Relaxed point defects in AsS2ClZn4 (I-4)

Each is one defect in a periodic cell, named by the atoms that it adds and removes. Nearby atoms may have rearranged, and its site needn't be the most stable one. Unless it was free, the lattice is the bulk crystal's, which may come from another functional.

One interstitial S atom (As6Cl6S13Zn24, charge -1, atomic moments summing to 0.7 μB), loosely relaxed in r2SCAN:
49
Lattice="2.7921 -8.3764 -5.4689 2.7921 8.3764 -5.4689 8.3764 -2.7921 5.4689" pbc="T T T"
S 6.036 -2.753 -8.115
Zn 4.487 -3.9 -6.748
Zn 7.102 -1.381 -6.657
Zn 4.323 1.58 -6.684
S 5.509 -5.607 -5.545
S 5.644 0.041 -5.481
As 8.383 2.762 -5.469
As 8.466 -2.825 -5.409
As 2.798 2.831 -5.399
As 2.827 -2.75 -5.323
Zn 3.981 -6.908 -4.321
Zn 6.955 -4.251 -4.283
Zn 9.78 -1.313 -4.186
Zn 4.188 -1.188 -4.189
Zn 7.108 1.297 -4.163
Zn 4.19 4.323 -4.238
Zn 12.691 -4.622 -4.11
Cl 5.632 -8.36 -2.775
S 11.264 -5.871 -2.774
S 2.822 -5.607 -2.767
S 8.082 -5.547 -2.794
Cl 5.56 -2.75 -2.754
S 8.41 -0.041 -2.798
Cl 5.568 2.72 -2.769
S 2.82 -0.038 -2.729
Cl 11.18 -2.509 -2.625
Zn 9.7 -4.457 -1.444
Zn 7.038 4.304 -1.4
Zn 9.628 -10.1 -1.284
Zn 7.057 -6.927 -1.286
Zn 4.121 -4.331 -1.313
Zn 1.499 -1.295 -1.253
Zn 9.706 1.222 -1.348
Zn 4.06 1.256 -1.256
Zn 7.207 -1.24 -1.211
S 8.369 2.778 -0.366
S 8.416 -8.428 -0.093
S 8.451 -2.866 -0.124
S 2.863 -2.801 -0.087
As 5.662 0.069 -0.002
As 11.069 5.39 0.096
Zn 6.902 -4.039 1.142
Zn 9.894 -7.202 1.196
Zn 9.893 -1.591 1.236
Zn 4.358 -1.498 1.153
Zn 6.866 1.688 1.235
S 5.535 -2.838 2.611
Cl 8.445 -5.633 2.661
Cl 8.326 -0.663 2.717

One interstitial As atom (As7Cl6S12Zn24, charge +1), loosely relaxed in r2SCAN:
49
Lattice="2.7921 -8.3764 -5.4689 2.7921 8.3764 -5.4689 8.3764 -2.7921 5.4689" pbc="T T T"
S 5.647 -2.861 -8.327
Zn 4.316 -4.03 -6.818
Zn 6.866 -1.643 -6.815
Zn 4.325 1.519 -6.778
As 8.456 -2.864 -5.584
S 5.595 -0.1 -5.642
S 5.536 -5.538 -5.484
As 2.832 2.821 -5.53
As 13.91 -2.688 -5.411
S 11.1 0.111 -5.389
As 8.145 3.004 -5.246
Zn 7.271 0.84 -4.427
Zn 4.222 4.332 -4.386
Zn 7.118 -4.317 -4.3
Zn 4.047 -1.224 -4.251
Zn 4.043 -6.751 -4.192
Zn 12.702 -4.335 -4.239
Zn 9.747 -1.429 -4.224
As 6.393 3.549 -3.453
Cl 5.58 -2.754 -2.768
Cl 11.178 -2.834 -2.753
S 8.487 -0.143 -2.766
S 2.687 0.018 -2.812
S 2.776 -5.491 -2.733
S 8.24 -5.52 -2.654
Cl 5.571 -8.225 -2.64
Cl 5.663 1.624 -2.594
Zn 1.353 -1.136 -1.351
Zn 7.028 -6.915 -1.258
Zn 3.996 -4.108 -1.345
Zn 7.028 -1.24 -1.271
Zn 9.621 1.264 -1.262
Zn 7.342 4.34 -1.337
Zn 9.74 -9.617 -1.195
Zn 9.624 -4.248 -1.246
Zn 3.765 1.072 -1.061
S 2.758 -2.542 -0.158
As 11.178 -5.548 -0.059
S 8.356 -2.726 -0.036
S 8.377 2.773 0.024
As 5.531 0.001 0.084
Zn 9.876 -1.434 1.193
Zn 9.888 -7.005 1.259
Zn 6.954 -3.921 1.339
Zn 4.298 -1.535 1.302
Zn 6.767 1.607 1.276
Cl 8.318 -5.506 2.717
Cl 8.382 0.114 2.709
S 5.774 -2.541 2.79

One interstitial As atom (As7Cl6S12Zn24, charge +3), loosely relaxed in r2SCAN:
49
Lattice="2.7921 -8.3764 -5.4689 2.7921 8.3764 -5.4689 8.3764 -2.7921 5.4689" pbc="T T T"
S 5.631 -2.752 -8.203
S 5.605 2.761 -8.168
Zn 7.3 -1.704 -7.073
Zn 4.265 1.504 -6.829
Zn 4.356 -4.012 -6.696
As 2.813 -8.333 -5.462
S 5.543 -5.548 -5.423
As 8.423 -2.705 -5.333
As 2.868 2.741 -5.317
S 5.403 0.273 -4.919
Zn 4.092 -6.863 -4.161
Zn 7.114 -4.33 -4.246
Zn 12.724 -4.231 -4.171
Zn 9.82 -1.217 -4.171
Zn 4.203 4.533 -4.235
Zn 7.453 1.262 -4.101
Zn 4.013 -1.502 -4.005
As 4.155 1.595 -3.557
Cl 6.033 3.33 -2.929
Cl 5.655 -8.378 -2.779
S 8.432 -5.535 -2.781
Cl 5.576 -2.823 -2.699
Cl 11.249 -2.763 -2.654
S 2.48 -0.099 -2.725
S 8.565 -0.051 -2.594
Cl 11.183 2.604 -2.615
Zn 9.745 -9.813 -1.294
Zn 7.295 -6.839 -1.264
Zn 9.649 -4.275 -1.259
Zn 7.05 -1.321 -1.341
Zn 4.088 -4.374 -1.217
Zn 1.298 -1.503 -1.18
Zn 9.588 1.465 -1.246
Zn 7.261 4.525 -1.156
Zn 3.675 1.029 -0.976
As 5.697 -5.632 -0.068
S 8.314 -2.789 -0.073
S 2.887 -2.739 -0.086
As 5.605 0.077 -0.136
S 8.463 -8.374 -0.006
As 11.157 -5.571 -0.021
S 8.43 2.877 0.066
Zn 9.967 -7.15 1.243
Zn 6.767 -3.98 1.186
Zn 4.4 -1.456 1.196
Zn 6.827 1.613 1.161
Zn 9.561 -1.483 1.293
S 5.671 -2.665 2.714
Cl 8.376 0.068 2.686

One interstitial As atom (As7Cl6S12Zn24, charge -1), loosely relaxed in r2SCAN:
49
Lattice="2.7921 -8.3764 -5.4689 2.7921 8.3764 -5.4689 8.3764 -2.7921 5.4689" pbc="T T T"
S 5.763 -2.603 -8.269
S 5.561 2.733 -8.272
Zn 4.341 -4.273 -7.316
Zn 6.963 -1.361 -6.739
Zn 4.297 1.445 -6.736
S 5.549 -5.621 -5.7
As 2.969 3.055 -5.58
As 8.278 2.701 -5.46
As 8.32 -2.73 -5.398
S 5.573 -0.006 -5.443
S 10.991 -0.079 -5.297
Zn 4.058 -6.815 -4.373
Zn 4.158 -1.57 -4.422
Zn 6.869 -4.256 -4.336
Zn 12.752 -4.272 -4.284
Zn 4.232 4.523 -4.26
Zn 7.034 1.251 -4.081
Zn 9.525 -1.277 -3.979
Cl 5.451 -2.967 -2.853
Cl 5.594 -8.329 -2.802
S 8.09 -5.471 -2.778
S 3.042 -0.359 -2.782
S 8.282 5.514 -2.792
Cl 11.196 -2.758 -2.697
Cl 5.541 2.83 -2.731
S 8.396 0.119 -2.549
Cl 9.973 -8.13 -2.416
Zn 4.091 -4.352 -1.367
Zn 4.065 1.244 -1.417
Zn 9.587 -4.492 -1.337
Zn 1.546 -1.361 -1.306
Zn 9.755 1.549 -1.325
Zn 9.41 -9.979 -1.193
Zn 7.061 -6.93 -1.227
Zn 7.047 4.392 -1.207
Zn 7.793 -0.728 -0.411
As 11.274 -5.788 -0.336
S 8.39 -2.997 -0.053
S 2.943 -2.749 -0.084
As 5.59 0.058 -0.114
S 8.327 2.922 0.019
Zn 9.977 -7.23 1.027
Zn 6.788 -4.118 1.187
Zn 4.402 -1.45 1.2
Zn 6.588 1.732 1.187
As 9.467 0.081 1.45
Zn 9.79 -2.181 1.559
Cl 8.443 -5.498 2.595
As 8.388 -2.775 5.308

One interstitial As atom (As7Cl6S12Zn24, charge -3), loosely relaxed in r2SCAN:
49
Lattice="2.7921 -8.3764 -5.4689 2.7921 8.3764 -5.4689 8.3764 -2.7921 5.4689" pbc="T T T"
S 5.654 -2.88 -8.346
Cl 8.164 0.057 -8.306
Zn 4.379 1.427 -7.055
Zn 6.828 -1.408 -7.007
Zn 4.241 -4.093 -6.903
As 8.295 -2.649 -5.676
S 5.534 -5.536 -5.592
S 5.57 -0.016 -5.587
As 8.493 2.623 -5.492
S 11.141 -0.434 -4.643
Zn 6.855 -4.014 -4.453
Zn 4.104 4.273 -4.479
Zn 4.101 -6.911 -4.39
Zn 4.078 -1.357 -4.39
Zn 12.731 -4.367 -4.283
Zn 6.972 1.31 -4.252
Zn 9.328 -6.685 -4.164
Zn 9.199 -1.249 -4.046
S 8.093 -5.067 -2.966
S 2.832 -0.137 -2.903
S 2.995 -5.612 -2.831
Cl 5.475 -2.708 -2.796
Cl 5.47 2.723 -2.82
Cl 11.406 -3.106 -2.651
S 8.347 5.397 -2.705
S 8.05 0.049 -2.598
As 9.32 -7.788 -2.025
Zn 3.898 1.274 -1.405
Zn 9.487 -4.396 -1.348
Zn 1.657 -1.426 -1.32
Zn 4.165 -4.409 -1.237
Zn 9.515 1.211 -1.21
Zn 9.602 -9.924 -1.104
Zn 6.908 -1.299 -1.06
Zn 7.133 4.308 -1.139
Zn 7.387 -7.147 -0.93
As 11.262 -0.084 -0.32
As 11.075 -5.652 -0.096
S 2.914 -2.885 -0.087
As 0.077 -0.124 -0.132
S 8.314 -2.816 -0.004
As 5.335 0.058 -0.032
S 8.313 2.736 0.061
Zn 10.097 -1.667 0.99
Zn 9.891 -7.187 1.286
Zn 6.841 -4.149 1.275
Zn 4.977 -0.766 2.154
Cl 9.233 -0.123 2.453
Cl 8.38 -5.598 2.711

One interstitial As atom (As7Cl6S12Zn24, charge +2, atomic moments summing to 0.6 μB), loosely relaxed in r2SCAN:
49
Lattice="2.7921 -8.3764 -5.4689 2.7921 8.3764 -5.4689 8.3764 -2.7921 5.4689" pbc="T T T"
S 5.679 -2.785 -8.165
S 5.526 2.802 -8.114
Zn 4.319 -4.028 -6.765
Zn 7.029 -1.518 -6.731
Zn 4.378 1.381 -6.697
S 5.739 -0.044 -5.457
As 2.89 -8.324 -5.442
As 8.505 -2.792 -5.437
S 5.452 -5.348 -5.191
As 2.957 2.675 -5.228
Zn 4.227 -1.456 -4.418
Zn 12.809 -4.278 -4.173
Zn 9.759 -1.246 -4.215
Zn 7.263 1.298 -4.223
Zn 4.054 -6.835 -4.054
Zn 7.158 -4.182 -4.121
Zn 4.281 4.413 -4.105
S 2.341 -0.432 -3.165
As 3.664 1.369 -3.203
S 8.434 -5.549 -2.771
Cl 5.564 -2.693 -2.752
Cl 6.022 3.095 -2.837
Cl 5.659 -8.347 -2.734
Cl 11.271 -2.76 -2.67
S 8.514 0.028 -2.707
Cl 11.235 2.58 -2.518
Zn 6.998 -1.174 -1.453
Zn 7.249 -6.856 -1.282
Zn 9.658 -4.225 -1.314
Zn 9.737 -9.839 -1.215
Zn 4.084 -4.358 -1.219
Zn 1.529 -1.362 -1.158
Zn 9.669 1.311 -1.189
Zn 7.307 4.397 -1.231
Zn 3.967 1.596 -0.771
S 8.233 -2.725 -0.229
As 5.703 -5.593 -0.069
As 11.088 -5.626 -0.088
As 5.554 0.073 -0.069
S 8.449 -8.358 0.008
S 2.906 -2.767 0.015
S 8.507 2.822 0.057
Zn 6.762 -3.912 1.13
Zn 6.849 1.642 1.148
Zn 9.46 -1.456 1.16
Zn 9.878 -7.084 1.329
Zn 4.333 -1.424 1.312
S 5.703 -2.667 2.725
Cl 8.376 0.005 2.678

One interstitial As atom (As7Cl6S12Zn24, charge -2, atomic moments summing to 0.6 μB), loosely relaxed in r2SCAN:
49
Lattice="2.7921 -8.3764 -5.4689 2.7921 8.3764 -5.4689 8.3764 -2.7921 5.4689" pbc="T T T"
Cl 8 -0.016 -8.401
S 5.614 -2.812 -8.278
Zn 6.847 -1.425 -6.897
Zn 4.407 1.49 -6.869
Zn 4.333 -4.103 -6.821
As 8.377 -2.681 -5.638
As 2.898 2.76 -5.612
S 5.592 -5.547 -5.472
S 5.572 -0.034 -5.506
S 11.207 -0.184 -4.956
Zn 6.944 -4.015 -4.358
Zn 4.004 -6.821 -4.321
Zn 12.707 -4.33 -4.265
Zn 4.068 -1.374 -4.309
Zn 7.135 1.201 -4.294
Zn 4.103 4.326 -4.315
Zn 9.458 -6.673 -4.141
Zn 9.546 -1.341 -4.091
S 8.272 -5.016 -2.857
S 2.823 -0.132 -2.812
Cl 5.517 2.713 -2.8
S 8.304 5.161 -2.766
S 2.944 -5.535 -2.714
Cl 11.297 -2.896 -2.673
Cl 5.507 -2.729 -2.741
S 8.283 -0.021 -2.673
Cl 11.226 2.765 -2.676
As 8.713 -8.243 -2.534
Zn 7.211 -6.82 -1.504
Zn 3.928 1.303 -1.362
Zn 9.444 -10.031 -1.242
Zn 4.144 -4.297 -1.152
Zn 9.639 -4.233 -1.246
Zn 1.573 -1.311 -1.223
Zn 9.599 1.224 -1.209
Zn 7.007 4.131 -1.228
Zn 7.095 -1.283 -1.135
As 5.702 -5.719 -0.089
As 11.12 -5.665 -0.088
As 5.495 0.082 -0.137
S 2.901 -2.751 0.067
S 8.373 -2.776 0.093
S 8.34 2.717 0.073
Zn 10.062 -1.559 1.186
Zn 9.927 -7.137 1.333
Zn 6.946 -4.242 1.264
Zn 4.493 -1.422 1.483
Cl 9.076 -0.125 2.688
As 8.341 -2.798 5.364

One interstitial Zn atom (As6Cl6S12Zn25, charge +2), relaxed in r2SCAN:
49
Lattice="2.7921 -8.3764 -5.4689 2.7921 8.3764 -5.4689 8.3764 -2.7921 5.4689" pbc="T T T"
As 5.587 -0.008 -10.894
S 5.579 -2.771 -8.186
Zn 6.855 -1.465 -6.751
Zn 4.358 1.545 -6.713
Zn 4.432 -3.937 -6.569
As 8.37 -2.749 -5.495
S 5.586 0.009 -5.475
As 2.804 2.799 -5.473
As 8.333 2.805 -5.472
S 5.535 5.59 -5.454
S 5.593 -5.572 -5.418
As 2.77 -2.768 -5.408
S 11.12 0.053 -5.406
Zn 4.048 -6.829 -4.197
Zn 7.1 -4.258 -4.22
Zn 12.664 -4.3 -4.172
Zn 4.118 -1.256 -4.217
Zn 9.628 -1.256 -4.198
Zn 7.092 1.254 -4.231
Zn 4.035 4.333 -4.192
Cl 5.591 -8.351 -2.722
S 2.796 -5.551 -2.733
S 8.339 -5.54 -2.729
Cl 5.598 -2.785 -2.729
Cl 11.125 -2.783 -2.72
S 2.851 -0.034 -2.691
S 8.35 0.007 -2.73
Cl 5.563 2.773 -2.685
Cl 11.148 2.806 -2.677
Zn 9.784 -4.336 -1.39
Zn 7.015 -1.311 -1.43
Zn 4.002 1.436 -1.347
Zn 7.088 -6.835 -1.234
Zn 4.014 -4.283 -1.224
Zn 1.493 -1.274 -1.248
Zn 9.606 1.239 -1.224
Zn 7.067 4.28 -1.216
Zn 9.571 -9.891 -1.039
As 5.521 0.016 -0.047
S 8.386 2.813 -0.015
S 8.33 -2.777 0.073
Zn 6.747 1.706 1.143
Zn 10.069 -1.63 1.206
Zn 9.866 -7.096 1.291
Zn 6.889 -4.236 1.343
Zn 4.092 -1.434 1.278
Zn 6.974 -1.304 1.35
S 5.584 -2.703 2.721
Cl 8.295 -0.025 2.777

Cl in place of one Zn atom (As6Cl7S12Zn23, charge +1), relaxed in r2SCAN:
48
Lattice="2.7921 -8.3764 -5.4689 2.7921 8.3764 -5.4689 8.3764 -2.7921 5.4689" pbc="T T T"
S 5.62 -2.658 -8.223
Cl 8.538 -0.171 -8.071
S 5.266 2.848 -7.963
Zn 4.383 -3.944 -6.719
Zn 6.931 -1.45 -6.717
Zn 4.239 1.413 -6.552
S 5.883 -5.336 -5.695
As 8.394 -2.836 -5.468
S 11.165 -0.042 -5.47
As 2.793 -2.837 -5.404
S 5.607 -0.039 -5.396
As 2.75 2.826 -5.359
S 5.586 5.604 -5.439
Cl 3.758 -6.891 -4.688
Zn 4.11 -1.328 -4.163
Zn 9.684 -1.301 -4.178
Zn 7.148 1.273 -4.207
Zn 4.072 4.374 -4.187
Zn 7.102 -4.286 -4.065
Zn 12.607 -4.277 -4.136
Cl 5.67 2.806 -2.785
S 8.422 -5.594 -2.711
Cl 5.617 -2.824 -2.715
Cl 11.187 -2.82 -2.693
S 2.829 0.012 -2.721
S 8.426 -0.006 -2.731
Zn 9.554 -9.791 -1.456
Zn 7.096 -6.94 -1.313
Zn 1.612 -1.351 -1.322
Zn 4.171 1.319 -1.307
Zn 9.689 1.293 -1.269
Zn 7.107 4.277 -1.305
Zn 3.972 -4.392 -1.183
Zn 9.64 -4.356 -1.173
Zn 7.146 -1.263 -1.244
As 5.613 -5.617 -0.05
S 8.391 -2.792 0.004
As 5.609 -0.003 -0.006
S 8.415 2.815 -0.015
Zn 6.863 -4.071 1.202
Zn 6.874 1.546 1.225
Zn 9.86 -7.168 1.279
Zn 9.853 -1.554 1.309
Zn 4.28 -1.46 1.281
S 5.552 -2.832 2.66
Cl 8.345 -5.511 2.763
Cl 8.352 0.012 2.764
As 8.213 -2.885 5.213

Cl in place of one Zn atom (As6Cl7S12Zn23, charge -1), relaxed in r2SCAN:
48
Lattice="2.7921 -8.3764 -5.4689 2.7921 8.3764 -5.4689 8.3764 -2.7921 5.4689" pbc="T T T"
S 5.559 -2.693 -8.24
Cl 8.882 -0.225 -7.816
Zn 6.877 -1.44 -6.746
Zn 4.434 1.749 -6.667
Zn 4.459 -3.962 -6.64
S 5.55 -5.571 -5.524
As 2.811 -2.723 -5.507
S 5.601 0.083 -5.492
As 8.338 -2.783 -5.449
S 5.586 5.667 -5.375
Zn 12.475 -4.453 -4.252
Zn 7.085 -4.422 -4.323
Zn 9.687 -1.264 -4.258
Zn 4.089 -1.199 -4.248
Zn 7.13 1.324 -4.237
Zn 4.042 4.381 -4.219
Cl 3.824 -8.008 -4.1
Cl 11.174 -2.804 -2.818
S 8.384 0.001 -2.778
Cl 5.606 2.832 -2.776
Cl 11.134 2.784 -2.761
S 8.401 -5.56 -2.749
Cl 5.573 -2.704 -2.749
S 2.778 0.025 -2.744
S 2.816 -5.375 -2.64
Zn 9.633 -9.7 -1.27
Zn 9.699 -4.239 -1.331
Zn 1.573 -1.361 -1.342
Zn 7.091 -1.286 -1.315
Zn 9.617 1.256 -1.273
Zn 7.047 4.346 -1.294
Zn 7.19 -6.81 -1.198
Zn 4.078 -4.19 -1.207
Zn 4.008 1.337 -1.217
As 10.914 5.31 -0.273
As 5.546 -0.034 -0.062
S 8.232 2.708 -0.074
As 5.618 -5.522 -0.007
S 8.386 -2.774 -0.043
As 11.128 0.031 0.044
S 8.463 -8.301 0.115
Zn 6.774 1.459 1.247
Zn 10.007 -7.034 1.326
Zn 6.912 -4.043 1.259
Zn 4.341 -1.479 1.349
Zn 9.85 -1.519 1.258
Cl 8.301 -0.019 2.715
S 5.668 -2.798 2.769

Cl in place of one Zn atom (As6Cl7S12Zn23, charge -3), loosely relaxed in r2SCAN:
48
Lattice="2.7921 -8.3764 -5.4689 2.7921 8.3764 -5.4689 8.3764 -2.7921 5.4689" pbc="T T T"
S 5.269 -2.327 -8.27
S 5.377 2.719 -8.064
Cl 8.51 -0.285 -8.01
Zn 4.272 -4.011 -6.841
Zn 6.746 -1.514 -6.705
Zn 4.182 1.538 -6.576
As 8.304 -2.847 -5.481
S 11.12 -0.042 -5.498
As 2.812 -2.921 -5.372
S 5.535 0.003 -5.364
As 2.997 -7.953 -5.319
S 5.381 5.488 -5.224
Zn 12.714 -4.017 -4.558
Zn 7.255 1.189 -4.275
Zn 7.173 -4.406 -4.164
Zn 9.651 -1.351 -4.236
Cl 5.476 -5.771 -4.096
Zn 4.122 -1.393 -4.13
Zn 3.692 4.273 -3.777
Cl 6.153 2.618 -2.789
S 8.558 -5.603 -2.668
S 2.656 -0.232 -2.732
S 8.411 -0.091 -2.723
Cl 11.029 2.759 -2.717
S 8.387 5.556 -2.749
Cl 11.012 -2.72 -2.626
Cl 5.597 -2.645 -2.635
S 3.391 3.273 -1.667
Zn 7.086 -6.927 -1.423
Zn 9.69 -9.974 -1.256
Zn 3.91 1.152 -1.327
Zn 9.626 1.264 -1.267
Zn 7.045 4.263 -1.321
Zn 7.021 -1.277 -1.239
Zn 9.731 -4.319 -1.144
Zn 3.721 -4.462 -1.049
Zn 1.377 -1.255 -0.997
As 5.595 -5.614 -0.151
S 8.318 -2.835 0.021
As 5.475 0.015 0.019
S 8.389 2.84 -0.028
As 11.03 0.007 0.143
Zn 6.795 -4.15 1.243
Zn 6.87 1.531 1.203
Zn 9.875 -7.283 1.294
Zn 4.214 -1.563 1.293
Zn 9.813 -1.597 1.341
Cl 8.221 0.011 2.614

Cl in place of one Zn atom (As6Cl7S12Zn23, charge -2, atomic moments summing to 0.5 μB), relaxed in r2SCAN:
48
Lattice="2.7921 -8.3764 -5.4689 2.7921 8.3764 -5.4689 8.3764 -2.7921 5.4689" pbc="T T T"
S 5.326 -2.31 -8.24
S 5.395 2.644 -8.092
Cl 8.538 -0.273 -8.031
Zn 4.285 -3.959 -6.793
Zn 6.801 -1.461 -6.699
Zn 4.174 1.529 -6.562
As 8.287 -2.856 -5.477
As 2.801 -2.891 -5.355
S 5.548 0.012 -5.361
S 11.089 0.022 -5.429
S 5.456 5.454 -5.221
Zn 12.573 -4.086 -4.418
Zn 7.246 1.198 -4.254
Zn 7.137 -4.423 -4.177
Zn 9.618 -1.369 -4.211
Cl 5.442 -5.824 -4.133
Zn 4.15 -1.386 -4.129
Zn 3.691 4.273 -3.785
Cl 6.138 2.66 -2.789
S 8.537 -5.596 -2.671
Cl 11.033 -2.742 -2.671
S 2.687 -0.208 -2.729
S 8.403 -0.086 -2.71
Cl 11.08 2.794 -2.651
Cl 5.575 -2.677 -2.62
S 3.383 3.307 -1.679
Zn 7.047 -6.894 -1.446
Zn 9.587 -9.695 -1.306
Zn 3.929 1.191 -1.312
Zn 9.612 1.259 -1.253
Zn 7.039 4.281 -1.319
Zn 7.013 -1.285 -1.238
Zn 3.791 -4.509 -1.114
Zn 9.716 -4.32 -1.15
Zn 1.586 -1.404 -1.085
As 5.614 -5.615 -0.104
S 8.322 -2.83 0.019
As 5.475 0.016 0.014
S 8.354 2.825 -0.021
As 11.024 0.012 0.142
Zn 6.846 1.538 1.204
Zn 9.908 -7.253 1.346
Zn 6.821 -4.128 1.26
Zn 4.267 -1.571 1.31
Zn 9.809 -1.598 1.331
Cl 8.198 0.002 2.642
S 5.641 -2.801 2.77
As 8.382 -2.647 5.309

S in place of one Cl atom (As6Cl5S13Zn24, charge -1), relaxed in r2SCAN:
48
Lattice="2.7921 -8.3764 -5.4689 2.7921 8.3764 -5.4689 8.3764 -2.7921 5.4689" pbc="T T T"
S 5.601 -2.813 -8.215
Zn 4.349 -4.063 -6.697
Zn 6.833 -1.532 -6.699
Zn 4.299 1.51 -6.711
S 5.603 -5.606 -5.473
As 2.796 -2.79 -5.464
As 8.406 -2.793 -5.481
S 5.591 0.014 -5.466
As 2.794 2.826 -5.47
As 8.376 2.757 -5.467
S 5.574 5.559 -5.462
As 2.792 8.372 -5.466
Zn 4.079 -6.846 -4.223
Zn 12.693 -4.354 -4.232
Zn 7.111 -4.318 -4.248
Zn 4.068 -1.24 -4.22
Zn 9.63 -1.241 -4.213
Zn 6.958 1.423 -4.085
Zn 4.207 4.159 -4.082
Cl 5.581 -8.375 -2.738
S 2.793 -5.584 -2.735
S 8.379 -5.595 -2.745
Cl 5.58 -2.782 -2.734
Cl 11.16 -2.802 -2.726
S 2.809 0.026 -2.729
S 8.362 0.029 -2.746
S 5.589 2.797 -2.742
S 8.357 5.556 -2.738
Zn 4.23 1.418 -1.404
Zn 6.951 4.169 -1.391
Zn 9.622 -9.924 -1.263
Zn 7.103 -6.875 -1.266
Zn 9.645 -4.313 -1.264
Zn 7.104 -1.249 -1.251
Zn 4.074 -4.31 -1.236
Zn 1.568 -1.259 -1.232
Zn 9.619 1.288 -1.242
S 8.381 -8.383 -0.003
S 8.373 -2.795 -0.016
As 5.547 -0.001 -0.007
S 8.35 2.801 0.002
Zn 6.844 -4.059 1.227
Zn 4.306 -1.551 1.239
Zn 9.912 -1.535 1.222
Zn 6.866 1.493 1.237
Zn 9.886 -7.106 1.259
Cl 8.396 -5.575 2.734
Cl 8.374 -0.008 2.754

S in place of one Zn atom (As6Cl6S13Zn23, charge +2), loosely relaxed in r2SCAN:
48
Lattice="2.7921 -8.3764 -5.4689 2.7921 8.3764 -5.4689 8.3764 -2.7921 5.4689" pbc="T T T"
S 5.446 2.743 -8.321
S 5.619 -2.814 -8.228
Cl 8.599 -0.369 -7.982
Zn 4.193 -4.033 -6.832
Zn 6.884 -1.616 -6.673
Zn 4.29 1.304 -6.718
As 2.896 2.829 -5.58
S 5.619 -0.071 -5.456
S 5.423 -5.568 -5.43
As 8.34 -2.954 -5.416
S 11.093 -0.046 -5.434
Zn 4.1 -1.303 -4.182
Zn 9.554 -1.323 -4.208
Zn 7.077 1.287 -4.22
Zn 4.138 4.31 -4.232
S 4.005 -6.777 -4.139
Zn 7.031 -4.378 -4.08
Zn 12.694 -4.239 -4.086
S 2.815 0.07 -2.776
S 8.346 -5.657 -2.697
Cl 5.559 -2.806 -2.738
Cl 11.216 -2.839 -2.723
S 8.393 0.048 -2.744
Cl 5.569 2.795 -2.732
Zn 9.6 -9.729 -1.364
Zn 7.017 -6.99 -1.297
Zn 4.1 -4.262 -1.269
Zn 7.125 -1.198 -1.259
Zn 4.123 1.272 -1.304
Zn 9.705 1.336 -1.307
Zn 9.546 -4.352 -1.213
Zn 1.656 -1.162 -1.218
Zn 7.164 4.312 -1.244
As 11.162 -10.985 0.005
As 5.57 -5.606 -0.046
As 11.144 -5.566 0.014
S 2.821 -2.754 -0.023
S 8.363 -2.755 -0.036
As 5.6 0.041 0.027
S 8.5 2.851 0.017
Zn 9.95 -1.529 1.115
Zn 9.727 -7.028 1.167
Zn 6.877 -4.075 1.201
Zn 6.882 1.628 1.202
Zn 4.358 -1.518 1.304
S 5.663 -2.825 2.739
Cl 8.402 -0.015 2.705
Cl 8.414 -5.44 2.781

S in place of one Zn atom (As6Cl6S13Zn23, charge +1, atomic moments summing to 0.7 μB), relaxed in r2SCAN:
48
Lattice="2.7921 -8.3764 -5.4689 2.7921 8.3764 -5.4689 8.3764 -2.7921 5.4689" pbc="T T T"
S 5.619 -2.738 -8.22
S 5.245 2.734 -8.217
Cl 8.621 -0.317 -8.088
Zn 4.363 -4.045 -6.731
Zn 6.929 -1.54 -6.708
Zn 4.207 1.315 -6.583
S 5.705 -5.539 -5.639
As 2.795 -2.824 -5.471
S 11.109 0.008 -5.507
As 2.803 2.82 -5.451
As 8.4 -2.854 -5.433
As 13.862 -2.61 -5.364
S 5.601 -0.081 -5.425
Zn 7.103 -4.388 -4.217
Zn 4.081 -1.357 -4.151
Zn 9.616 -1.246 -4.237
Zn 7.094 1.274 -4.23
Zn 4.103 4.341 -4.201
Zn 12.62 -4.273 -4.096
S 3.755 -6.734 -3.983
S 8.384 -5.639 -2.751
Cl 5.54 -2.863 -2.756
Cl 5.657 2.823 -2.789
Cl 11.163 -2.835 -2.69
S 2.811 0.028 -2.743
S 8.409 0.039 -2.745
Zn 9.616 -9.747 -1.376
Zn 7.017 -6.952 -1.384
Zn 4.18 1.324 -1.359
Zn 9.621 -4.366 -1.255
Zn 4.036 -4.294 -1.299
Zn 7.183 -1.254 -1.251
Zn 9.708 1.328 -1.295
Zn 7.167 4.335 -1.256
Zn 1.7 -1.019 -1.031
As 5.548 -5.623 -0.101
S 2.803 -2.769 -0.015
S 8.4 -2.812 -0.032
As 5.616 -0.009 -0.044
S 8.449 2.826 0.003
Zn 9.697 -6.995 1.185
Zn 6.881 -4.124 1.163
Zn 9.874 -1.532 1.239
Zn 6.88 1.546 1.194
Zn 4.388 -1.544 1.271
S 5.69 -2.846 2.707
Cl 8.384 -0.045 2.735
Cl 8.353 -5.512 2.759

As in place of one Cl atom (As7Cl5S12Zn24, charge -2), relaxed in r2SCAN:
48
Lattice="2.7921 -8.3764 -5.4689 2.7921 8.3764 -5.4689 8.3764 -2.7921 5.4689" pbc="T T T"
As 5.592 -0.008 -10.909
S 5.576 -2.815 -8.209
Cl 8.381 -0.003 -8.198
S 5.568 2.807 -8.186
Zn 4.348 -4.077 -6.688
Zn 6.83 -1.574 -6.695
Zn 4.289 1.522 -6.684
As 2.792 -2.789 -5.465
As 8.444 -2.782 -5.482
S 5.591 -0.01 -5.51
As 8.396 2.726 -5.499
S 5.558 5.583 -5.491
S 5.575 -5.609 -5.427
Zn 7.12 -4.306 -4.275
Zn 4.066 -6.845 -4.184
Zn 12.694 -4.345 -4.197
Zn 4.067 -1.224 -4.234
Zn 9.629 -1.228 -4.21
Zn 6.935 1.423 -4.093
Zn 4.214 4.152 -4.074
S 8.408 -5.582 -2.773
S 8.355 0.011 -2.76
Cl 5.573 -2.777 -2.746
Cl 11.16 -2.795 -2.714
S 2.781 0.012 -2.744
As 5.587 2.795 -2.734
Zn 4.218 1.423 -1.41
Zn 6.975 4.146 -1.4
Zn 9.659 -9.912 -1.251
Zn 7.149 -6.862 -1.297
Zn 9.65 -4.304 -1.272
Zn 7.094 -1.24 -1.25
Zn 4.075 -4.304 -1.212
Zn 1.557 -1.245 -1.249
Zn 9.561 1.274 -1.244
S 8.397 -8.379 0
S 8.37 -2.797 -0.024
As 5.522 -0.021 0.01
As 11.144 0.066 -0.019
S 8.379 2.811 0.041
Zn 6.825 -4.069 1.207
Zn 4.319 -1.602 1.249
Zn 9.927 -1.531 1.202
Zn 6.873 1.49 1.204
Zn 9.877 -7.085 1.275
Cl 8.38 -5.576 2.733
S 5.618 -2.812 2.75
Cl 8.384 -0.008 2.765
